Relaxed point defects in TiPbO3 (R3m)

Each is one defect in a periodic cell, named by the atoms that it adds and removes. Nearby atoms may have rearranged, and its site needn't be the most stable one. Unless it was free, the lattice is the bulk crystal's, which may come from another functional.

Tl in place of one Pb atom (O36Pb11Ti12Tl, charge +1), loosely relaxed in r2SCAN:
60
Lattice="-5.5887 6.4532 -4.6377 2.7943 8.0665 4.6377 5.5887 6.4532 -4.6377" pbc="T T T"
O -0.003 11.344 -7.827
Ti -0.002 9.636 -6.921
Tl 0.017 12.878 -6.102
O 1.36 10.545 -5.566
O 2.784 12.93 -5.551
O 1.334 15.202 -5.564
O 0.029 8.105 -5.543
O -1.344 10.518 -5.549
Ti -2.778 11.307 -4.618
Ti 2.795 11.295 -4.629
Pb -0.005 9.713 -3.605
Pb 5.602 9.698 -3.59
Pb 2.743 14.485 -3.599
O 0.001 4.865 -3.242
O -4.212 7.209 -3.2
O 1.413 7.225 -3.222
O 4.258 7.246 -3.178
O -1.372 7.262 -3.228
O -2.818 9.694 -3.221
O 2.787 9.694 -3.243
O -1.409 12.06 -3.209
O 1.412 12.102 -3.241
O 4.178 12.091 -3.239
O -0.028 14.54 -3.222
O 1.405 16.913 -3.24
O 4.223 16.956 -3.226
Ti -0.008 3.232 -2.312
Ti -2.773 8.066 -2.288
Ti 2.775 8.077 -2.285
Ti -0.008 12.893 -2.313
Ti 5.576 12.907 -2.312
Pb -0.011 6.439 -1.294
Pb -2.815 11.308 -1.287
Pb 2.784 11.292 -1.285
Pb -0.018 16.125 -1.309
Pb 5.583 16.13 -1.288
O 0.025 1.647 -0.9
O -1.386 4.031 -0.926
O 1.406 4.059 -0.921
O 2.911 6.489 -0.904
O 1.393 8.832 -0.917
O -1.44 8.875 -0.906
O 4.149 8.887 -0.919
O 0.018 11.307 -0.91
O 5.619 11.294 -0.922
O -1.381 13.691 -0.907
O 1.393 13.718 -0.927
O 4.208 13.695 -0.916
O 6.968 13.718 -0.907
Ti -0.014 9.671 0.015
Ti 5.553 9.66 0.007
Ti 2.794 14.504 0.008
Pb 2.793 8.064 1.042
Pb -0.007 12.889 1.049
Pb 5.574 12.897 1.048
O 1.426 5.662 1.396
O -0.008 8.098 1.418
O 1.401 10.465 1.402
O 4.216 10.485 1.404
Ti 2.793 8.069 4.629
